Relaxed surfaces of Ti4Ge3Si (P21/m)

Miller indices refer to the conventional cell with roughly a = 5.1 Å, b = 3.7 Å, c = 13.4 Å, beta = 90.1°. A slab's termination, or an adsorbate's site, needn't be the most stable one. Unless it was free, the lattice is the bulk crystal's, which may come from another functional.

A (014) slab (24 Ge, 8 Si and 32 Ti atoms), relaxed in RPBE:
64
Lattice="5.1429 0 0 -0.0546 20.1773 0 0 0 23.011" pbc="T T F"
Ge 4.319 0.664 7.201
Ge 3.375 5.664 7.177
Ge 4.313 10.757 7.208
Si 3.353 15.783 7.279
Ti 4.537 3.221 7.71
Ti 3.236 8.241 7.695
Ge 0.745 8.82 7.739
Ti 4.455 13.32 7.736
Ti 3.211 18.313 7.708
Ge 1.824 13.891 7.787
Ge 0.717 18.931 7.766
Si 1.873 3.805 7.908
Ti 1.876 1.18 8.14
Ti 0.685 6.158 8.094
Ti 1.881 11.25 8.096
Ti 0.633 16.293 8.084
Ti 4.505 0.475 9.95
Ge 3.277 2.855 9.928
Ti 3.294 5.497 9.914
Ge 4.438 7.931 9.926
Si 3.221 12.945 9.905
Ti 3.271 15.546 9.922
Ti 4.411 10.582 9.969
Ge 4.379 18.009 9.952
Ti 0.66 3.414 10.424
Ti 1.928 8.495 10.416
Ti 0.585 13.525 10.405
Ti 1.862 18.618 10.476
Si 1.764 1.021 10.687
Ge 0.884 6.041 10.671
Ge 1.715 11.109 10.677
Ge 0.86 16.14 10.664
Ge 3.428 0.084 12.334
Ge 4.259 5.152 12.34
Si 3.379 10.172 12.324
Ge 4.228 15.23 12.346
Ti 3.226 12.752 12.535
Ti 3.214 2.698 12.595
Ti 4.483 7.779 12.587
Ti 4.503 17.845 12.606
Ti 0.731 0.611 13.042
Ge 0.705 3.261 13.085
Ti 1.849 5.696 13.097
Ge 1.866 8.338 13.083
Ti 0.638 10.717 13.061
Ge 0.71 13.361 13.059
Ti 1.817 15.824 13.089
Si 1.868 18.425 13.106
Ti 4.458 5.035 14.917
Ti 3.267 10.012 14.871
Ti 4.455 15.077 14.927
Ti 3.207 20.121 14.915
Si 3.27 7.388 15.103
Ge 4.371 12.439 15.245
Ge 3.265 17.479 15.224
Ge 4.398 2.373 15.271
Ti 1.907 2.952 15.316
Ti 0.606 7.972 15.301
Ti 1.878 13.058 15.303
Ti 0.633 18.051 15.275
Si 1.736 15.587 15.732
Ge 0.829 0.435 15.803
Ge 1.768 5.529 15.834
Ge 0.824 10.529 15.81

A (014) slab with H added as an adsorbate (48 Ge, 1 H, 16 Si and 64 Ti atoms), relaxed in RPBE with the first 64 atoms held:
129
Lattice="10.2858 0 0 -0.0546 20.1773 0 0 0 23.011" pbc="T T F"
Ge 3.375 5.664 5.927
Ge 8.518 5.664 5.927
Ge 4.319 0.664 5.951
Ge 9.462 0.664 5.951
Ge 4.313 10.757 5.958
Ge 9.456 10.757 5.958
Si 3.353 15.783 6.029
Si 8.496 15.783 6.029
Ti 3.236 8.241 6.445
Ti 8.379 8.241 6.445
Ti 4.537 3.221 6.46
Ti 9.68 3.221 6.46
Ge 0.745 8.82 6.489
Ge 5.888 8.82 6.489
Ti 4.455 13.32 6.486
Ti 9.598 13.32 6.486
Ge 1.824 13.891 6.537
Ge 6.966 13.891 6.537
Ti 3.211 18.313 6.458
Ti 8.354 18.313 6.458
Ge 0.717 18.931 6.516
Ge 5.86 18.931 6.516
Si 1.873 3.805 6.658
Si 7.016 3.805 6.658
Ti 0.685 6.158 6.844
Ti 5.828 6.158 6.844
Ti 1.881 11.25 6.846
Ti 7.024 11.25 6.846
Ti 0.633 16.293 6.834
Ti 5.776 16.293 6.834
Ti 1.876 1.18 6.89
Ti 7.019 1.18 6.89
Ti 4.505 0.475 8.7
Ti 9.648 0.475 8.7
Ge 3.277 2.855 8.678
Ge 8.42 2.855 8.678
Ti 3.294 5.497 8.664
Ti 8.437 5.497 8.664
Ge 4.438 7.931 8.676
Ge 9.581 7.931 8.676
Ti 4.411 10.582 8.719
Ti 9.554 10.582 8.719
Si 3.221 12.945 8.655
Si 8.364 12.945 8.655
Ti 3.271 15.546 8.672
Ti 8.414 15.546 8.672
Ge 4.379 18.009 8.702
Ge 9.521 18.009 8.702
Ti 0.66 3.414 9.174
Ti 5.803 3.414 9.174
Ti 1.928 8.495 9.166
Ti 7.071 8.495 9.166
Ti 0.585 13.525 9.155
Ti 5.728 13.525 9.155
Ti 1.862 18.618 9.226
Ti 7.005 18.618 9.226
Si 1.764 1.021 9.437
Si 6.907 1.021 9.437
Ge 0.884 6.041 9.421
Ge 6.027 6.041 9.421
Ge 1.715 11.109 9.427
Ge 6.858 11.109 9.427
Ge 0.86 16.14 9.414
Ge 6.003 16.14 9.414
Ge 3.425 0.078 11.086
Ge 8.568 0.084 11.084
Ge 4.258 5.15 11.089
Ge 9.401 5.151 11.089
Si 3.379 10.17 11.071
Si 8.522 10.167 11.071
Ge 4.231 15.225 11.097
Ge 9.378 15.224 11.09
Ti 3.212 2.696 11.344
Ti 8.355 2.698 11.342
Ti 4.485 7.777 11.336
Ti 9.63 7.778 11.337
Ti 8.374 12.747 11.286
Ti 3.227 12.754 11.286
Ti 4.499 17.838 11.357
Ti 9.637 17.848 11.354
Ti 0.73 0.613 11.791
Ti 5.873 0.612 11.791
Ge 0.703 3.263 11.835
Ge 5.846 3.262 11.835
Ti 1.85 5.695 11.846
Ti 6.993 5.693 11.847
Ge 1.869 8.335 11.832
Ge 7.012 8.333 11.834
Ti 0.638 10.711 11.807
Ti 5.785 10.709 11.805
Ge 0.712 13.356 11.821
Ge 5.857 13.357 11.8
Ti 1.82 15.823 11.832
Ti 6.969 15.826 11.832
Si 1.857 18.421 11.854
Si 7.003 18.425 11.855
Ti 3.272 10.003 13.616
Ti 8.421 10.01 13.619
Ti 4.459 5.033 13.667
Ti 9.603 5.035 13.667
Ti 4.439 15.046 13.686
Ti 9.553 15.05 13.672
Ti 3.195 20.118 13.668
Ti 8.339 20.122 13.665
Si 3.273 7.385 13.852
Si 8.418 7.387 13.853
Ge 4.389 2.372 14.021
Ge 9.53 2.379 14.018
Ge 4.388 12.402 13.951
Ge 9.516 12.429 13.989
Ge 3.266 17.485 13.983
Ge 8.399 17.477 13.97
Ti 0.619 18.099 14.026
Ti 5.772 18.057 14.026
Ti 1.902 2.962 14.067
Ti 7.042 2.954 14.068
Ti 0.611 7.982 14.052
Ti 5.751 7.968 14.052
Ti 1.894 13.119 14.08
Ti 7.018 13.063 14.051
Si 1.603 15.679 14.445
Si 6.856 15.59 14.479
Ge 5.964 0.439 14.556
Ge 0.823 0.461 14.558
Ge 1.768 5.536 14.585
Ge 6.914 5.53 14.584
Ge 0.839 10.544 14.559
Ge 5.982 10.518 14.561
H 2.903 14.572 14.912

A (014) slab with H added as an adsorbate (48 Ge, 1 H, 16 Si and 64 Ti atoms), relaxed in RPBE with the first 64 atoms held:
129
Lattice="10.2858 0 0 -0.0546 20.1773 0 0 0 23.011" pbc="T T F"
Ge 3.375 5.664 5.927
Ge 8.518 5.664 5.927
Ge 4.319 0.664 5.951
Ge 9.462 0.664 5.951
Ge 4.313 10.757 5.958
Ge 9.456 10.757 5.958
Si 3.353 15.783 6.029
Si 8.496 15.783 6.029
Ti 3.236 8.241 6.445
Ti 8.379 8.241 6.445
Ti 4.537 3.221 6.46
Ti 9.68 3.221 6.46
Ge 0.745 8.82 6.489
Ge 5.888 8.82 6.489
Ti 4.455 13.32 6.486
Ti 9.598 13.32 6.486
Ge 1.824 13.891 6.537
Ge 6.966 13.891 6.537
Ti 3.211 18.313 6.458
Ti 8.354 18.313 6.458
Ge 0.717 18.931 6.516
Ge 5.86 18.931 6.516
Si 1.873 3.805 6.658
Si 7.016 3.805 6.658
Ti 0.685 6.158 6.844
Ti 5.828 6.158 6.844
Ti 1.881 11.25 6.846
Ti 7.024 11.25 6.846
Ti 0.633 16.293 6.834
Ti 5.776 16.293 6.834
Ti 1.876 1.18 6.89
Ti 7.019 1.18 6.89
Ti 4.505 0.475 8.7
Ti 9.648 0.475 8.7
Ge 3.277 2.855 8.678
Ge 8.42 2.855 8.678
Ti 3.294 5.497 8.664
Ti 8.437 5.497 8.664
Ge 4.438 7.931 8.676
Ge 9.581 7.931 8.676
Ti 4.411 10.582 8.719
Ti 9.554 10.582 8.719
Si 3.221 12.945 8.655
Si 8.364 12.945 8.655
Ti 3.271 15.546 8.672
Ti 8.414 15.546 8.672
Ge 4.379 18.009 8.702
Ge 9.521 18.009 8.702
Ti 0.66 3.414 9.174
Ti 5.803 3.414 9.174
Ti 1.928 8.495 9.166
Ti 7.071 8.495 9.166
Ti 0.585 13.525 9.155
Ti 5.728 13.525 9.155
Ti 1.862 18.618 9.226
Ti 7.005 18.618 9.226
Si 1.764 1.021 9.437
Si 6.907 1.021 9.437
Ge 0.884 6.041 9.421
Ge 6.027 6.041 9.421
Ge 1.715 11.109 9.427
Ge 6.858 11.109 9.427
Ge 0.86 16.14 9.414
Ge 6.003 16.14 9.414
Ge 3.429 0.078 11.082
Ge 8.572 0.078 11.082
Ge 4.268 5.132 11.099
Ge 9.403 5.144 11.086
Si 3.381 10.164 11.069
Si 8.517 10.165 11.075
Ge 4.227 15.225 11.096
Ge 9.37 15.227 11.096
Ti 3.219 2.69 11.344
Ti 8.367 2.69 11.342
Ti 9.607 7.77 11.332
Ti 3.226 12.746 11.285
Ti 8.37 12.745 11.284
Ti 4.467 7.752 11.35
Ti 4.504 17.841 11.356
Ti 9.647 17.842 11.356
Ti 0.733 0.606 11.791
Ti 5.876 0.604 11.791
Ge 0.714 3.258 11.831
Ge 5.862 3.253 11.831
Ti 1.855 5.7 11.849
Ti 6.995 5.693 11.843
Ge 1.835 8.344 11.806
Ge 6.995 8.332 11.839
Ti 0.632 10.726 11.811
Ti 5.784 10.715 11.813
Ge 0.71 13.363 11.809
Ge 5.853 13.357 11.81
Ti 1.817 15.823 11.84
Ti 6.959 15.821 11.839
Si 1.869 18.422 11.855
Si 7.012 18.42 11.856
Ti 3.256 10.012 13.612
Ti 8.41 10.011 13.625
Ti 4.498 5.045 13.704
Ti 9.626 5.03 13.661
Ti 4.455 15.069 13.678
Ti 9.599 15.071 13.677
Ti 3.211 20.115 13.663
Ti 8.354 20.115 13.665
Si 3.201 7.421 13.791
Si 8.411 7.389 13.851
Ge 4.407 2.368 14.016
Ge 9.553 2.368 14.017
Ti 0.598 7.968 14.045
Ge 4.371 12.428 13.989
Ge 9.512 12.434 13.994
Ge 3.266 17.473 13.973
Ge 8.409 17.472 13.974
Ti 0.636 18.045 14.025
Ti 5.778 18.039 14.026
Ti 1.915 2.945 14.058
Ti 7.058 2.925 14.06
Ti 5.741 7.919 14.057
Ti 7.017 13.044 14.056
Ti 1.878 13.054 14.053
Ge 5.975 0.423 14.55
Si 1.737 15.582 14.483
Si 6.88 15.578 14.481
Ge 0.836 0.43 14.552
Ge 1.767 5.529 14.593
Ge 7.001 5.486 14.572
Ge 0.82 10.525 14.563
Ge 5.96 10.502 14.561
H 4.536 6.629 14.786

A (014) slab with N added as an adsorbate (48 Ge, 1 N, 16 Si and 64 Ti atoms), relaxed in RPBE with the first 64 atoms held:
129
Lattice="10.2858 0 0 -0.0546 20.1773 0 0 0 23.011" pbc="T T F"
Ge 3.375 5.664 5.927
Ge 8.518 5.664 5.927
Ge 4.319 0.664 5.951
Ge 9.462 0.664 5.951
Ge 4.313 10.757 5.958
Ge 9.456 10.757 5.958
Si 3.353 15.783 6.029
Si 8.496 15.783 6.029
Ti 3.236 8.241 6.445
Ti 8.379 8.241 6.445
Ti 4.537 3.221 6.46
Ti 9.68 3.221 6.46
Ge 0.745 8.82 6.489
Ge 5.888 8.82 6.489
Ti 4.455 13.32 6.486
Ti 9.598 13.32 6.486
Ge 1.824 13.891 6.537
Ge 6.966 13.891 6.537
Ti 3.211 18.313 6.458
Ti 8.354 18.313 6.458
Ge 0.717 18.931 6.516
Ge 5.86 18.931 6.516
Si 1.873 3.805 6.658
Si 7.016 3.805 6.658
Ti 0.685 6.158 6.844
Ti 5.828 6.158 6.844
Ti 1.881 11.25 6.846
Ti 7.024 11.25 6.846
Ti 0.633 16.293 6.834
Ti 5.776 16.293 6.834
Ti 1.876 1.18 6.89
Ti 7.019 1.18 6.89
Ti 4.505 0.475 8.7
Ti 9.648 0.475 8.7
Ge 3.277 2.855 8.678
Ge 8.42 2.855 8.678
Ti 3.294 5.497 8.664
Ti 8.437 5.497 8.664
Ge 4.438 7.931 8.676
Ge 9.581 7.931 8.676
Ti 4.411 10.582 8.719
Ti 9.554 10.582 8.719
Si 3.221 12.945 8.655
Si 8.364 12.945 8.655
Ti 3.271 15.546 8.672
Ti 8.414 15.546 8.672
Ge 4.379 18.009 8.702
Ge 9.521 18.009 8.702
Ti 0.66 3.414 9.174
Ti 5.803 3.414 9.174
Ti 1.928 8.495 9.166
Ti 7.071 8.495 9.166
Ti 0.585 13.525 9.155
Ti 5.728 13.525 9.155
Ti 1.862 18.618 9.226
Ti 7.005 18.618 9.226
Si 1.764 1.021 9.437
Si 6.907 1.021 9.437
Ge 0.884 6.041 9.421
Ge 6.027 6.041 9.421
Ge 1.715 11.109 9.427
Ge 6.858 11.109 9.427
Ge 0.86 16.14 9.414
Ge 6.003 16.14 9.414
Ge 3.427 0.092 11.081
Ge 8.568 0.084 11.086
Ge 4.26 5.153 11.088
Ge 9.403 5.151 11.087
Si 3.379 10.168 11.07
Si 8.529 10.164 11.069
Ge 9.373 15.222 11.086
Ge 4.227 15.239 11.154
Ti 3.214 2.707 11.342
Ti 8.356 2.699 11.34
Ti 4.491 7.775 11.339
Ti 9.633 7.776 11.335
Ti 8.392 12.737 11.286
Ti 3.226 12.756 11.273
Ti 4.501 17.854 11.345
Ti 9.638 17.848 11.359
Ti 0.725 0.621 11.793
Ti 5.872 0.619 11.792
Ge 0.704 3.265 11.834
Ge 5.849 3.267 11.834
Ti 1.852 5.693 11.847
Ti 6.997 5.694 11.845
Ge 1.871 8.331 11.832
Ge 7.019 8.333 11.835
Ti 0.646 10.716 11.815
Ti 5.799 10.71 11.799
Ge 0.731 13.36 11.838
Ge 5.877 13.362 11.788
Ti 1.793 15.845 11.837
Ti 6.969 15.827 11.843
Si 1.855 18.438 11.853
Si 7.001 18.428 11.857
Ti 3.276 9.975 13.616
Ti 8.441 10.009 13.617
Ti 4.467 5.038 13.667
Ti 9.604 5.034 13.665
Ti 9.551 15.077 13.657
Ti 8.335 20.129 13.666
Ti 3.192 20.17 13.657
Si 8.423 7.384 13.848
Ge 4.449 12.327 13.826
Ti 4.344 15.033 13.829
Si 3.274 7.373 13.853
Ge 3.244 17.555 13.898
Ge 4.397 2.391 14.026
Ge 9.533 2.379 14.014
Ti 5.749 7.955 14.048
Ge 9.535 12.429 13.991
Ge 8.387 17.484 13.977
Ti 0.611 18.097 14.041
Ti 5.762 18.063 14.029
Ti 1.905 2.958 14.065
Ti 7.047 2.957 14.065
Ti 0.615 7.974 14.055
Ti 7.036 13.056 14.051
Ti 1.944 13.133 14.155
Si 6.852 15.588 14.493
Ge 5.958 0.444 14.555
Ge 0.824 0.463 14.567
Ge 1.77 5.528 14.587
Ge 6.921 5.528 14.584
Ge 0.849 10.525 14.587
Ge 6.012 10.494 14.571
Si 1.586 15.741 14.56
N 2.849 14.572 15.059

A (014) slab with N added as an adsorbate (48 Ge, 1 N, 16 Si and 64 Ti atoms), relaxed in RPBE with the first 64 atoms held:
129
Lattice="10.2858 0 0 -0.0546 20.1773 0 0 0 23.011" pbc="T T F"
Ge 3.375 5.664 5.927
Ge 8.518 5.664 5.927
Ge 4.319 0.664 5.951
Ge 9.462 0.664 5.951
Ge 4.313 10.757 5.958
Ge 9.456 10.757 5.958
Si 3.353 15.783 6.029
Si 8.496 15.783 6.029
Ti 3.236 8.241 6.445
Ti 8.379 8.241 6.445
Ti 4.537 3.221 6.46
Ti 9.68 3.221 6.46
Ge 0.745 8.82 6.489
Ge 5.888 8.82 6.489
Ti 4.455 13.32 6.486
Ti 9.598 13.32 6.486
Ge 1.824 13.891 6.537
Ge 6.966 13.891 6.537
Ti 3.211 18.313 6.458
Ti 8.354 18.313 6.458
Ge 0.717 18.931 6.516
Ge 5.86 18.931 6.516
Si 1.873 3.805 6.658
Si 7.016 3.805 6.658
Ti 0.685 6.158 6.844
Ti 5.828 6.158 6.844
Ti 1.881 11.25 6.846
Ti 7.024 11.25 6.846
Ti 0.633 16.293 6.834
Ti 5.776 16.293 6.834
Ti 1.876 1.18 6.89
Ti 7.019 1.18 6.89
Ti 4.505 0.475 8.7
Ti 9.648 0.475 8.7
Ge 3.277 2.855 8.678
Ge 8.42 2.855 8.678
Ti 3.294 5.497 8.664
Ti 8.437 5.497 8.664
Ge 4.438 7.931 8.676
Ge 9.581 7.931 8.676
Ti 4.411 10.582 8.719
Ti 9.554 10.582 8.719
Si 3.221 12.945 8.655
Si 8.364 12.945 8.655
Ti 3.271 15.546 8.672
Ti 8.414 15.546 8.672
Ge 4.379 18.009 8.702
Ge 9.521 18.009 8.702
Ti 0.66 3.414 9.174
Ti 5.803 3.414 9.174
Ti 1.928 8.495 9.166
Ti 7.071 8.495 9.166
Ti 0.585 13.525 9.155
Ti 5.728 13.525 9.155
Ti 1.862 18.618 9.226
Ti 7.005 18.618 9.226
Si 1.764 1.021 9.437
Si 6.907 1.021 9.437
Ge 0.884 6.041 9.421
Ge 6.027 6.041 9.421
Ge 1.715 11.109 9.427
Ge 6.858 11.109 9.427
Ge 0.86 16.14 9.414
Ge 6.003 16.14 9.414
Ge 3.427 0.085 11.082
Ge 8.571 0.083 11.081
Ge 9.394 5.146 11.085
Ge 4.258 5.154 11.09
Si 3.387 10.182 11.126
Si 8.511 10.159 11.064
Ge 4.226 15.238 11.095
Ge 9.372 15.228 11.098
Ti 3.21 2.697 11.345
Ti 8.352 2.695 11.342
Ti 4.482 7.791 11.331
Ti 9.61 7.768 11.338
Ti 8.375 12.747 11.285
Ti 3.228 12.76 11.279
Ti 9.647 17.845 11.353
Ti 4.504 17.853 11.354
Ti 0.728 0.611 11.791
Ti 5.874 0.61 11.792
Ge 0.699 3.259 11.836
Ge 5.842 3.258 11.836
Ti 1.834 5.693 11.833
Ge 1.849 8.345 11.813
Ti 0.617 10.719 11.809
Ti 5.807 10.739 11.802
Ge 0.715 13.363 11.811
Ge 5.86 13.372 11.813
Ti 1.816 15.832 11.84
Ti 6.962 15.834 11.843
Ti 6.986 5.693 11.851
Ge 6.993 8.332 11.854
Si 1.866 18.43 11.854
Si 7.011 18.429 11.853
Ti 8.457 9.985 13.603
Ti 4.451 4.998 13.667
Ti 9.581 5.026 13.665
Si 3.195 7.281 13.729
Ti 4.463 15.117 13.671
Ti 9.606 15.079 13.678
Ti 3.199 20.125 13.665
Ti 8.347 20.119 13.662
Ti 3.37 9.956 13.779
Si 8.414 7.365 13.863
Ge 4.376 12.504 13.936
Ge 4.392 2.36 14.026
Ge 9.533 2.365 14.01
Ti 0.602 7.964 14.045
Ge 9.522 12.432 13.99
Ge 3.263 17.495 13.977
Ge 8.414 17.486 13.967
Ti 0.634 18.056 14.025
Ti 5.776 18.061 14.021
Ti 1.906 2.935 14.064
Ti 7.043 2.952 14.07
Ti 5.703 8.039 14.141
Ti 1.88 13.073 14.062
Ti 7.033 13.121 14.078
Si 1.741 15.599 14.486
Si 6.876 15.621 14.496
Ge 0.822 0.434 14.554
Ge 5.973 0.437 14.555
Ge 1.737 5.5 14.593
Ge 6.897 5.521 14.606
Ge 0.844 10.527 14.575
Ge 6.139 10.694 14.642
N 4.729 9.389 15.065

A (014) slab (18 Ge, 6 Si and 24 Ti atoms), relaxed in RPBE:
48
Lattice="5.1429 0 0 -0.0546 20.1773 0 0 0 20.504" pbc="T T F"
Ge 4.339 0.66 7.217
Ge 3.372 5.657 7.219
Ge 4.327 10.752 7.213
Si 3.348 15.773 7.323
Ti 3.239 8.227 7.644
Ti 3.217 18.3 7.646
Ti 4.551 3.208 7.678
Ge 0.758 8.816 7.72
Ti 4.461 13.306 7.705
Ge 0.735 18.93 7.74
Ge 1.82 13.887 7.798
Si 1.871 3.806 7.918
Ti 1.878 1.181 8.105
Ti 0.703 6.158 8.073
Ti 1.879 11.243 8.053
Ti 0.654 16.291 8.05
Ge 3.325 2.89 9.883
Ge 4.401 7.963 9.863
Si 3.254 12.979 9.863
Ge 4.353 18.043 9.882
Ti 4.55 0.494 10.018
Ti 3.236 5.522 10.014
Ti 4.455 10.601 10.012
Ti 3.228 15.57 10.016
Ti 0.688 3.39 10.492
Ti 1.906 8.469 10.49
Ti 0.593 13.497 10.486
Ti 1.86 18.599 10.488
Si 1.889 1.012 10.641
Ge 0.742 6.028 10.641
Ge 1.818 11.101 10.621
Ge 0.735 16.125 10.622
Ti 4.44 7.833 12.43
Ti 3.265 12.81 12.399
Ti 3.264 2.748 12.451
Ti 4.434 17.877 12.454
Si 3.272 10.185 12.586
Ge 3.322 0.104 12.706
Ti 0.682 0.685 12.799
Ge 4.385 5.175 12.784
Ti 0.592 10.783 12.826
Ge 4.354 15.239 12.764
Ti 1.904 5.764 12.86
Ti 1.872 15.868 12.858
Si 1.74 18.396 13.181
Ge 0.816 3.239 13.291
Ge 1.771 8.334 13.284
Ge 0.804 13.331 13.287

A (014) slab with N added as an adsorbate (18 Ge, 1 N, 6 Si and 24 Ti atoms), relaxed in RPBE with the first 24 atoms held:
49
Lattice="5.1429 0 0 -0.0546 20.1773 0 0 0 20.504" pbc="T T F"
Ge 4.339 0.66 5.967
Ge 3.372 5.657 5.969
Ge 4.327 10.752 5.963
Si 3.348 15.773 6.073
Ti 4.551 3.208 6.428
Ti 3.239 8.227 6.394
Ti 3.217 18.3 6.396
Ge 0.758 8.816 6.47
Ti 4.461 13.306 6.455
Ge 1.82 13.887 6.548
Ge 0.735 18.93 6.49
Si 1.871 3.806 6.668
Ti 0.703 6.158 6.823
Ti 1.879 11.243 6.803
Ti 0.654 16.291 6.8
Ti 1.878 1.181 6.855
Ge 3.325 2.89 8.633
Ge 4.401 7.963 8.613
Si 3.254 12.979 8.613
Ge 4.353 18.043 8.632
Ti 4.55 0.494 8.768
Ti 3.236 5.522 8.764
Ti 4.455 10.601 8.762
Ti 3.228 15.57 8.766
Ti 0.687 3.401 9.245
Ti 1.909 8.461 9.244
Ti 0.608 13.486 9.231
Ti 1.852 18.621 9.216
Si 1.87 1.026 9.388
Ge 0.744 6.032 9.388
Ge 1.825 11.088 9.37
Ge 0.762 16.123 9.372
Ti 3.293 12.75 11.149
Ti 3.244 2.786 11.195
Ti 4.448 7.824 11.181
Si 3.278 10.158 11.335
Ge 4.434 15.116 11.328
Ti 4.24 17.814 11.309
Ge 3.283 0.158 11.366
Ge 4.382 5.186 11.536
Ti 0.637 0.752 11.558
Ti 1.906 5.765 11.607
Ti 0.597 10.756 11.578
Ti 1.936 15.9 11.686
Ge 1.778 8.32 12.043
Si 1.548 18.526 11.982
Ge 0.812 3.273 12.065
Ge 0.86 13.279 12.078
N 2.788 17.381 12.584

A (014) slab with N added as an adsorbate (18 Ge, 1 N, 6 Si and 24 Ti atoms), relaxed in RPBE with the first 24 atoms held:
49
Lattice="5.1429 0 0 -0.0546 20.1773 0 0 0 20.504" pbc="T T F"
Ge 4.339 0.66 5.967
Ge 3.372 5.657 5.969
Ge 4.327 10.752 5.963
Si 3.348 15.773 6.073
Ti 4.551 3.208 6.428
Ti 3.239 8.227 6.394
Ti 3.217 18.3 6.396
Ge 0.758 8.816 6.47
Ti 4.461 13.306 6.455
Ge 1.82 13.887 6.548
Ge 0.735 18.93 6.49
Si 1.871 3.806 6.668
Ti 0.703 6.158 6.823
Ti 1.879 11.243 6.803
Ti 0.654 16.291 6.8
Ti 1.878 1.181 6.855
Ge 3.325 2.89 8.633
Ge 4.401 7.963 8.613
Si 3.254 12.979 8.613
Ge 4.353 18.043 8.632
Ti 4.55 0.494 8.768
Ti 3.236 5.522 8.764
Ti 4.455 10.601 8.762
Ti 3.228 15.57 8.766
Ti 0.687 3.384 9.246
Ti 1.896 8.46 9.226
Ti 0.599 13.521 9.206
Ti 1.858 18.61 9.246
Si 1.888 1.017 9.388
Ge 0.738 6.018 9.391
Ge 1.798 11.1 9.368
Ge 0.749 16.135 9.373
Ti 3.258 2.741 11.202
Ti 4.423 7.767 11.183
Si 3.217 10.053 11.195
Ti 4.445 17.903 11.199
Ti 3.441 12.71 11.264
Ge 4.373 15.274 11.43
Ge 3.326 0.115 11.451
Ti 0.68 0.692 11.546
Ge 4.381 5.145 11.535
Ti 1.906 5.736 11.61
Ti 1.9 15.944 11.627
Ti 0.556 10.809 11.65
Si 1.734 18.435 11.953
Ge 0.814 3.228 12.051
Ge 1.739 8.286 12.066
Ge 1.022 13.475 12.124
N 4.769 12.187 12.592
